Relaxed structures from a DFT study of Ca on B's site at the coherent twin boundary on (111) in BN (F-43m)

They can include metastable forms and reference structures, such as a clean host or a free molecule. Learned potentials proposed many of the starting structures, and made any amorphous part.

A guest at one site (B191CaN192, charge -1), relaxed in r2SCAN:
384
Lattice="7.6573 -4.4209 0 0 8.8419 0 0 0 33.382" pbc="T T T"
N 3.816 -2.203 1.497
N 6.379 -2.212 1.507
N 0 0 1.517
N 2.553 0.003 1.507
N 5.105 0 1.512
N 1.279 2.209 1.507
N 3.842 2.218 1.497
N 6.384 2.209 1.507
N 0 4.406 1.497
N 2.553 4.421 1.512
N 5.105 4.424 1.507
N 1.274 6.629 1.507
B 5.085 -2.936 2.019
B 1.276 -0.736 2.047
B 3.823 -0.731 2.037
B 6.38 -0.745 2.037
B 0 1.472 2.047
B 2.573 1.485 2.019
B 5.113 1.476 2.037
B 1.278 3.676 2.037
B 3.835 3.69 2.037
B 6.382 3.685 2.047
B 0 5.871 2.019
B 2.545 5.897 2.037
N 5.061 -2.922 3.539
N 2.597 1.499 3.539
N 0 5.844 3.539
N 1.28 -0.739 3.601
N 3.821 -0.725 3.593
N 6.375 -0.75 3.593
N 0 1.477 3.601
N 5.119 1.474 3.593
N 1.283 3.671 3.593
N 3.837 3.696 3.593
N 6.378 3.682 3.601
N 2.539 5.895 3.593
B 6.317 -3.647 4.104
B 2.542 -1.467 4.127
B 5.082 -1.463 4.116
B 6.384 0.712 4.116
B 1.341 0.774 4.104
B 3.85 0.752 4.116
B 0 2.934 4.127
B 2.576 2.958 4.116
B 5.116 2.954 4.127
B 1.274 5.132 4.116
B 3.808 5.173 4.116
B 0 7.294 4.104
N 6.075 -3.508 5.555
N 1.583 0.913 5.555
N 0 7.015 5.555
N 2.532 -1.462 5.687
N 5.055 -1.427 5.694
N 6.366 0.67 5.694
N 3.894 0.757 5.694
N 0 2.924 5.687
N 2.603 2.994 5.694
N 5.125 2.959 5.687
N 1.292 5.091 5.694
N 3.764 5.178 5.694
B 3.798 -2.193 6.215
B 6.311 -2.188 6.184
B 2.608 0.049 6.184
B 5.105 0 6.214
B 6.397 2.138 6.184
B 1.347 2.233 6.184
B 3.86 2.228 6.215
B 0 4.385 6.215
B 2.553 4.421 6.214
B 5.05 4.47 6.184
B 1.261 6.559 6.184
Ca 0 0 6.278
N 3.818 -2.204 7.796
N 6.375 -2.222 7.8
N 2.546 0.012 7.8
N 5.105 0 7.799
N 1.283 2.199 7.8
N 3.84 2.217 7.796
N 6.395 2.21 7.8
N 0 4.408 7.796
N 2.553 4.421 7.799
N 5.112 4.433 7.8
N 1.263 6.631 7.8
N 0 0 8.23
B 5.103 -2.946 8.323
B 3.823 -0.731 8.318
B 6.379 -0.745 8.318
B 2.555 1.475 8.323
B 5.113 1.476 8.318
B 1.279 3.676 8.318
B 3.835 3.69 8.318
B 0 5.891 8.323
B 2.544 5.896 8.318
B 1.274 -0.736 8.419
B 0 1.471 8.419
B 6.384 3.685 8.419
N 5.107 -2.949 9.922
N 3.834 -0.738 9.915
N 6.38 -0.733 9.915
N 2.551 1.472 9.922
N 5.102 1.47 9.915
N 1.278 3.688 9.915
N 3.824 3.683 9.915
N 0 5.897 9.922
N 2.556 5.891 9.915
N 1.316 -0.76 9.993
N 0 1.519 9.993
N 6.342 3.661 9.993
B 3.832 -2.212 10.43
B 5.105 0 10.428
B 3.826 2.209 10.43
B 0 4.424 10.43
B 2.553 4.421 10.428
B 6.378 -2.197 10.457
B 0 0 10.465
B 2.566 -0.005 10.457
B 1.279 2.224 10.457
B 6.371 2.201 10.457
B 5.092 4.416 10.457
B 1.287 6.622 10.457
N 3.827 -2.21 12.009
N 6.374 -2.205 12.024
N 0 0 12.029
N 2.562 0.004 12.024
N 5.105 0 12.009
N 1.284 2.216 12.024
N 3.831 2.211 12.009
N 6.38 2.201 12.024
N 0 4.419 12.009
N 2.553 4.421 12.009
N 5.096 4.425 12.024
N 1.278 6.622 12.024
B 6.378 -3.682 12.532
B 2.554 -1.475 12.528
B 5.102 -1.472 12.527
B 1.28 0.739 12.532
B 3.833 0.739 12.527
B 6.381 0.732 12.527
B 0 2.949 12.528
B 2.556 2.949 12.527
B 5.104 2.946 12.528
B 1.277 5.153 12.527
B 3.825 5.16 12.527
B 0 7.364 12.532
N 6.38 -3.683 14.1
N 2.553 -1.474 14.098
N 5.102 -1.472 14.098
N 1.278 0.738 14.1
N 3.832 0.738 14.098
N 6.382 0.733 14.098
N 0 2.947 14.098
N 2.555 2.948 14.098
N 5.105 2.947 14.098
N 1.276 5.154 14.098
N 3.826 5.159 14.098
N 0 7.366 14.1
B 5.103 -2.946 14.61
B 1.277 -0.737 14.61
B 3.829 -0.736 14.61
B 6.381 -0.738 14.61
B 0 1.474 14.61
B 2.555 1.475 14.61
B 5.106 1.473 14.61
B 1.277 3.683 14.61
B 3.829 3.685 14.61
B 6.381 3.684 14.61
B 0 5.892 14.61
B 2.552 5.894 14.61
N 5.104 -2.947 16.178
N 1.277 -0.737 16.178
N 3.829 -0.737 16.178
N 6.381 -0.738 16.178
N 0 1.474 16.178
N 2.554 1.474 16.178
N 5.106 1.473 16.178
N 1.277 3.683 16.178
N 3.829 3.684 16.178
N 6.381 3.684 16.178
N 0 5.893 16.178
N 2.552 5.894 16.178
B 3.828 -2.21 16.691
B 6.381 -2.211 16.691
B 0 0 16.691
B 2.553 0 16.691
B 5.105 0 16.691
B 1.277 2.21 16.691
B 3.829 2.211 16.691
B 6.382 2.21 16.691
B 0 4.42 16.691
B 2.553 4.421 16.691
B 5.105 4.421 16.691
B 1.276 6.631 16.691
N 3.829 -2.211 18.257
N 6.381 -2.211 18.257
N 0 0 18.257
N 2.553 0 18.257
N 5.105 0 18.257
N 1.277 2.21 18.257
N 3.829 2.21 18.257
N 6.382 2.21 18.257
N 0 4.421 18.257
N 2.553 4.421 18.257
N 5.105 4.421 18.257
N 1.276 6.631 18.257
B 6.381 -3.684 18.772
B 2.553 -1.474 18.772
B 5.105 -1.474 18.772
B 1.277 0.737 18.772
B 3.829 0.737 18.772
B 6.381 0.737 18.772
B 0 2.947 18.772
B 2.553 2.947 18.772
B 5.105 2.947 18.772
B 1.276 5.158 18.772
B 3.829 5.158 18.772
B 0 7.368 18.772
N 6.381 -3.684 20.335
N 2.553 -1.474 20.335
N 5.105 -1.474 20.335
N 1.277 0.737 20.335
N 3.829 0.737 20.335
N 6.381 0.737 20.335
N 0 2.947 20.335
N 2.553 2.947 20.335
N 5.105 2.947 20.335
N 1.277 5.158 20.335
N 3.829 5.158 20.335
N 0 7.368 20.335
B 5.105 -2.947 20.852
B 1.277 -0.737 20.852
B 3.829 -0.737 20.852
B 6.381 -0.737 20.852
B 0 1.473 20.852
B 2.553 1.474 20.852
B 5.105 1.474 20.852
B 1.277 3.684 20.852
B 3.829 3.684 20.852
B 6.381 3.684 20.852
B 0 5.894 20.852
B 2.553 5.894 20.852
N 5.105 -2.947 22.413
N 1.277 -0.737 22.413
N 3.829 -0.737 22.413
N 6.381 -0.737 22.413
N 0 1.474 22.413
N 2.553 1.474 22.413
N 5.105 1.474 22.413
N 1.277 3.684 22.413
N 3.829 3.684 22.413
N 6.381 3.684 22.413
N 0 5.894 22.413
N 2.553 5.894 22.413
B 3.829 -2.211 22.931
B 6.381 -2.211 22.931
B 0 0 22.931
B 2.553 0 22.931
B 5.105 0 22.931
B 1.277 2.21 22.931
B 3.829 2.21 22.931
B 6.381 2.21 22.931
B 0 4.421 22.931
B 2.553 4.421 22.931
B 5.105 4.421 22.931
B 1.277 6.631 22.931
N 3.829 -2.211 24.489
N 6.381 -2.211 24.489
N 0 0 24.489
N 2.553 0 24.489
N 5.105 0 24.489
N 1.277 2.21 24.489
N 3.829 2.21 24.489
N 6.381 2.21 24.489
N 0 4.421 24.489
N 2.553 4.421 24.489
N 5.105 4.421 24.489
N 1.277 6.631 24.489
B 6.381 -3.684 25.014
B 2.553 -1.474 25.015
B 5.105 -1.474 25.015
B 1.277 0.737 25.014
B 3.829 0.737 25.015
B 6.381 0.737 25.015
B 0 2.947 25.015
B 2.553 2.947 25.015
B 5.105 2.947 25.015
B 1.277 5.158 25.015
B 3.829 5.158 25.015
B 0 7.368 25.014
N 6.381 -3.684 26.583
N 2.553 -1.474 26.583
N 5.105 -1.474 26.583
N 1.277 0.737 26.583
N 3.829 0.737 26.583
N 6.381 0.737 26.583
N 0 2.947 26.583
N 2.553 2.947 26.583
N 5.105 2.947 26.583
N 1.277 5.158 26.583
N 3.829 5.158 26.583
N 0 7.368 26.583
B 3.829 -2.211 27.109
B 6.381 -2.211 27.108
B 0 0 27.108
B 2.553 0 27.108
B 5.105 0 27.108
B 1.277 2.21 27.108
B 3.829 2.21 27.109
B 6.381 2.21 27.108
B 0 4.421 27.109
B 2.553 4.421 27.108
B 5.105 4.421 27.108
B 1.276 6.631 27.108
N 3.829 -2.211 28.662
N 6.381 -2.211 28.661
N 0 0 28.661
N 2.553 0 28.661
N 5.105 0 28.661
N 1.277 2.21 28.661
N 3.829 2.21 28.662
N 6.382 2.21 28.661
N 0 4.421 28.662
N 2.553 4.421 28.661
N 5.105 4.421 28.661
N 1.276 6.631 28.661
B 5.105 -2.947 29.186
B 1.276 -0.737 29.185
B 3.829 -0.737 29.186
B 6.381 -0.737 29.186
B 0 1.473 29.185
B 2.553 1.474 29.186
B 5.105 1.473 29.186
B 1.277 3.684 29.186
B 3.829 3.684 29.186
B 6.382 3.684 29.185
B 0 5.895 29.186
B 2.553 5.894 29.186
N 5.105 -2.947 30.738
N 1.276 -0.736 30.737
N 3.829 -0.737 30.737
N 6.381 -0.737 30.737
N 0 1.473 30.737
N 2.553 1.474 30.738
N 5.105 1.474 30.737
N 1.277 3.684 30.737
N 3.829 3.684 30.737
N 6.382 3.684 30.737
N 0 5.895 30.738
N 2.553 5.895 30.737
B 6.382 -3.684 31.264
B 2.551 -1.473 31.262
B 5.105 -1.473 31.264
B 1.276 0.736 31.264
B 3.829 0.737 31.264
B 6.381 0.736 31.264
B 0 2.946 31.262
B 2.553 2.948 31.264
B 5.106 2.948 31.262
B 1.277 5.157 31.264
B 3.829 5.158 31.264
B 0 7.369 31.264
N 6.382 -3.685 32.815
N 2.55 -1.472 32.809
N 5.104 -1.473 32.814
N 1.276 0.736 32.815
N 3.83 0.737 32.814
N 6.381 0.736 32.814
N 0 2.944 32.809
N 2.554 2.948 32.814
N 5.108 2.949 32.809
N 1.277 5.157 32.814
N 3.828 5.158 32.814
N 0 7.369 32.815
B 3.823 -2.207 33.336
B 6.382 -2.211 33.341
B 0 0 33.346
B 2.552 0 33.341
B 5.105 0 33.342
B 1.276 2.21 33.341
B 3.835 2.214 33.336
B 6.382 2.211 33.341
B 0 4.414 33.336
B 2.553 4.421 33.342
B 5.106 4.421 33.341
B 1.276 6.632 33.341

A guest at one site (B191CaN192, charge -1), relaxed in r2SCAN:
384
Lattice="7.6573 -4.4209 0 0 8.8419 0 0 0 33.382" pbc="T T T"
N 3.828 -2.21 1.532
N 6.381 -2.211 1.531
N 0 0 1.532
N 2.552 0 1.532
N 5.104 0 1.532
N 1.276 2.21 1.532
N 3.828 2.21 1.531
N 6.38 2.21 1.532
N 0 4.421 1.532
N 2.552 4.421 1.532
N 5.104 4.421 1.532
N 1.276 6.632 1.531
B 5.105 -2.948 2.055
B 1.276 -0.737 2.057
B 3.828 -0.737 2.056
B 6.381 -0.737 2.055
B 0 1.473 2.057
B 2.552 1.473 2.057
B 5.104 1.473 2.055
B 1.276 3.684 2.056
B 3.828 3.684 2.055
B 6.381 3.684 2.056
B 0 5.895 2.055
B 2.552 5.895 2.055
N 5.105 -2.948 3.606
N 1.276 -0.737 3.609
N 3.828 -0.737 3.608
N 6.381 -0.737 3.606
N 0 1.473 3.609
N 2.552 1.473 3.609
N 5.104 1.473 3.606
N 1.276 3.684 3.608
N 3.828 3.683 3.606
N 6.38 3.684 3.608
N 0 5.895 3.606
N 2.552 5.895 3.606
B 6.381 -3.684 4.135
B 2.552 -1.473 4.135
B 5.105 -1.474 4.133
B 1.276 0.737 4.136
B 3.828 0.737 4.135
B 6.381 0.737 4.13
B 0 2.947 4.135
B 2.552 2.947 4.135
B 5.103 2.947 4.133
B 1.276 5.159 4.133
B 3.828 5.158 4.13
B 0 7.369 4.135
N 6.381 -3.684 5.685
N 2.552 -1.474 5.685
N 5.106 -1.475 5.682
N 1.276 0.737 5.687
N 3.828 0.736 5.685
N 6.381 0.737 5.676
N 0 2.947 5.685
N 2.552 2.947 5.685
N 5.103 2.946 5.682
N 1.276 5.16 5.682
N 3.828 5.158 5.676
N -0.001 7.368 5.685
B 6.382 -2.211 6.213
B 0 0 6.216
B 2.552 0 6.216
B 5.108 0 6.206
B 7.655 0.003 6.206
B 1.276 2.21 6.216
B 3.827 2.21 6.213
B 6.379 2.207 6.206
B 2.554 4.424 6.206
B 5.101 4.421 6.206
B 1.276 6.633 6.213
B 3.83 6.628 6.206
N 6.382 -2.212 7.764
N 2.555 -0.002 7.765
N 5.112 -0.001 7.75
N 7.654 0.007 7.75
N 1.276 2.214 7.765
N 3.826 2.209 7.764
N 6.376 2.204 7.75
N 2.555 4.428 7.75
N 5.096 4.42 7.75
N 7.654 4.419 7.765
N 1.276 6.633 7.764
N 3.833 6.625 7.75
B 1.276 -0.736 8.304
B 3.849 -0.749 8.276
B 6.387 -0.737 8.292
B 0 1.473 8.304
B 2.551 1.473 8.304
B 5.101 1.468 8.292
B 7.653 1.479 8.292
B 1.276 3.708 8.276
B 3.821 3.684 8.292
B 6.36 3.672 8.276
B 2.555 5.9 8.292
B 5.108 5.889 8.292
N 3.874 -0.763 9.808
N 1.276 3.737 9.808
N 6.335 3.657 9.808
N 7.654 -2.946 9.87
N 6.396 -0.736 9.86
N 2.555 1.475 9.87
N 5.097 1.46 9.86
N 7.648 1.486 9.86
N 3.813 3.685 9.86
N 2.56 5.907 9.86
N 5.111 5.881 9.86
N 1.276 8.102 9.87
B 3.852 -2.222 10.388
B 6.392 -2.217 10.397
B 2.617 -0.038 10.376
B 5.126 -0.015 10.388
B 3.817 2.204 10.397
B 6.357 2.199 10.388
B 1.276 2.285 10.376
B 0.002 4.447 10.388
B 2.55 4.447 10.388
B 5.083 4.406 10.388
B 7.592 4.383 10.376
B 1.276 6.644 10.397
N 2.858 -0.177 11.826
N 1.276 2.564 11.826
N 7.35 4.244 11.826
N 6.401 -2.222 11.955
N 5.17 -0.02 11.963
N 7.641 0.067 11.963
N 3.808 2.199 11.955
N 6.33 2.163 11.963
N 5.039 4.401 11.963
N 2.568 4.488 11.963
N 3.878 6.584 11.963
N 1.276 6.654 11.955
B 2.622 -1.497 12.454
B 5.135 -1.492 12.485
B 3.883 0.688 12.454
B 6.381 0.737 12.485
B 5.074 2.929 12.485
B 7.587 2.924 12.454
B 0.014 3.019 12.454
B 2.537 3.019 12.454
B 6.325 5.108 12.454
B 1.276 5.193 12.485
B 3.828 5.158 12.485
Ca 1.276 0.737 12.551
N 2.558 -1.462 14.07
N 5.115 -1.48 14.066
N 3.821 0.726 14.07
N 6.381 0.737 14.072
N 0.012 2.947 14.07
N 2.539 2.947 14.07
N 5.094 2.941 14.066
N 7.65 2.958 14.07
N 6.387 5.146 14.07
N 1.276 5.17 14.066
N 3.828 5.158 14.072
N 1.276 0.737 14.505
B 3.83 -0.738 14.585
B 6.388 -0.741 14.585
B 5.098 1.469 14.585
B 7.656 1.481 14.585
B 1.276 3.686 14.585
B 3.821 3.68 14.585
B 6.379 3.683 14.585
B 2.552 5.902 14.585
B 5.111 5.89 14.585
B 1.276 -0.732 14.687
B 0.004 1.471 14.687
B 2.548 1.471 14.687
N 5.102 -2.946 16.171
N 7.618 -2.925 16.245
N 3.829 -0.738 16.172
N 6.378 -0.735 16.171
N 2.59 1.496 16.245
N 5.107 1.475 16.171
N 1.276 3.685 16.172
N 3.831 3.685 16.171
N 6.379 3.683 16.172
N 0 5.891 16.171
N 2.552 5.891 16.171
N 1.276 8.06 16.245
B 6.365 -2.201 16.715
B 2.559 -0.004 16.716
B 5.104 0.002 16.682
B 7.655 -0.001 16.682
B 1.276 2.218 16.716
B 3.844 2.219 16.715
B 6.383 2.209 16.682
B 2.554 4.42 16.682
B 5.104 4.423 16.682
B 7.65 4.417 16.716
B 1.276 6.613 16.715
B 3.826 6.63 16.682
N 6.368 -2.203 18.281
N 2.556 -0.003 18.28
N 5.103 0.002 18.262
N 7.656 -0.002 18.262
N 1.276 2.215 18.28
N 3.841 2.218 18.281
N 6.383 2.21 18.262
N 2.553 4.419 18.262
N 5.105 4.423 18.262
N 7.653 4.418 18.28
N 1.276 6.616 18.281
N 3.826 6.631 18.262
B 6.376 -3.682 18.783
B 5.099 -1.471 18.782
B 7.652 -1.471 18.783
B 1.276 0.737 18.785
B 3.833 0.739 18.783
B 6.381 0.737 18.773
B 2.556 2.95 18.783
B 5.11 2.95 18.782
B 1.276 5.151 18.782
B 3.828 5.158 18.773
B -0.001 7.363 18.783
B 2.552 7.363 18.783
N 6.381 0.737 20.347
N 3.828 5.158 20.347
N 6.379 -3.683 20.352
N 5.1 -1.471 20.352
N 7.655 -1.473 20.352
N 1.276 0.737 20.352
N 3.83 0.738 20.352
N 2.554 2.948 20.352
N 5.108 2.95 20.352
N 1.276 5.153 20.352
N -0.001 7.366 20.352
N 2.552 7.366 20.352
B 5.103 -2.946 20.862
B 7.656 -2.947 20.863
B 3.827 -0.737 20.865
B 6.379 -0.736 20.862
B 2.553 1.474 20.863
B 5.106 1.474 20.862
B 1.276 3.683 20.865
B 3.83 3.685 20.862
B 6.381 3.684 20.865
B -0.001 5.892 20.862
B 2.552 5.892 20.862
B 1.276 8.104 20.863
N 5.104 -2.947 22.43
N 7.656 -2.947 22.431
N 1.276 -0.737 22.431
N 3.827 -0.737 22.432
N 6.38 -0.736 22.43
N 2.552 1.474 22.431
N 5.105 1.474 22.43
N 1.276 3.683 22.432
N 3.829 3.684 22.43
N 6.381 3.684 22.432
N -0.001 5.894 22.43
N 2.552 5.894 22.43
B 3.828 -2.211 22.944
B 6.38 -2.21 22.944
B 0 0 22.944
B 2.552 0 22.944
B 5.104 0 22.944
B 1.276 2.21 22.944
B 3.829 2.211 22.944
B 6.381 2.21 22.944
B -0.001 4.42 22.944
B 2.552 4.42 22.944
B 5.105 4.421 22.944
B 1.276 6.631 22.944
N 3.828 -2.211 24.509
N 6.38 -2.21 24.509
N 0 0 24.509
N 2.552 0 24.509
N 5.104 0 24.509
N 1.276 2.21 24.509
N 3.828 2.21 24.509
N 6.381 2.21 24.509
N -0.001 4.421 24.509
N 2.552 4.421 24.509
N 5.104 4.421 24.509
N 1.276 6.631 24.509
B 6.381 -3.684 25.029
B 2.552 -1.474 25.029
B 5.104 -1.474 25.029
B 1.276 0.737 25.029
B 3.828 0.737 25.029
B 6.381 0.737 25.029
B -0.001 2.947 25.029
B 2.552 2.947 25.029
B 5.104 2.947 25.029
B 1.276 5.158 25.029
B 3.828 5.158 25.029
B 0 7.368 25.029
N 6.381 -3.684 26.604
N 2.552 -1.474 26.604
N 5.104 -1.474 26.604
N 1.276 0.737 26.604
N 3.828 0.737 26.604
N 6.381 0.737 26.604
N -0.001 2.947 26.604
N 2.552 2.947 26.604
N 5.104 2.947 26.604
N 1.276 5.158 26.604
N 3.828 5.158 26.604
N 0 7.368 26.604
B 3.828 -2.211 27.124
B 6.381 -2.211 27.124
B -0.001 0 27.124
B 2.552 0 27.124
B 5.104 0 27.124
B 1.276 2.21 27.124
B 3.828 2.21 27.124
B 6.381 2.21 27.124
B -0.001 4.421 27.124
B 2.552 4.421 27.124
B 5.104 4.421 27.124
B 1.276 6.631 27.124
N 3.828 -2.211 28.683
N 6.381 -2.211 28.683
N -0.001 0 28.683
N 2.552 0 28.683
N 5.104 0 28.683
N 1.276 2.21 28.683
N 3.828 2.21 28.683
N 6.381 2.21 28.683
N -0.001 4.421 28.683
N 2.552 4.421 28.683
N 5.104 4.421 28.683
N 1.276 6.631 28.683
B 5.104 -2.947 29.203
B 1.276 -0.737 29.203
B 3.828 -0.737 29.203
B 6.381 -0.737 29.203
B -0.001 1.474 29.203
B 2.552 1.474 29.203
B 5.104 1.474 29.203
B 1.276 3.684 29.203
B 3.828 3.684 29.203
B 6.381 3.684 29.203
B -0.001 5.894 29.203
B 2.552 5.894 29.203
N 5.104 -2.947 30.761
N 1.276 -0.737 30.761
N 3.828 -0.737 30.761
N 6.381 -0.737 30.761
N 0 1.474 30.761
N 2.552 1.474 30.761
N 5.104 1.474 30.761
N 1.276 3.684 30.761
N 3.828 3.684 30.761
N 6.381 3.684 30.761
N -0.001 5.895 30.761
N 2.552 5.895 30.761
B 6.381 -3.684 31.281
B 2.552 -1.474 31.281
B 5.104 -1.474 31.281
B 1.276 0.737 31.282
B 3.828 0.737 31.281
B 6.381 0.737 31.282
B 0 2.947 31.281
B 2.552 2.947 31.281
B 5.104 2.947 31.281
B 1.276 5.158 31.281
B 3.828 5.158 31.282
B -0.001 7.368 31.281
N 6.381 -3.684 32.837
N 2.552 -1.474 32.837
N 5.104 -1.474 32.837
N 1.276 0.737 32.838
N 3.828 0.737 32.837
N 6.381 0.737 32.837
N 0 2.947 32.837
N 2.552 2.947 32.837
N 5.104 2.947 32.837
N 1.276 5.158 32.837
N 3.828 5.158 32.837
N -0.001 7.368 32.837
B 3.828 -2.211 33.36
B 6.381 -2.211 33.36
B -0.001 0 33.36
B 2.552 0 33.36
B 5.104 0 33.36
B 1.276 2.21 33.36
B 3.828 2.21 33.36
B 6.38 2.21 33.36
B 0 4.421 33.36
B 2.552 4.421 33.36
B 5.104 4.421 33.36
B 1.276 6.632 33.36
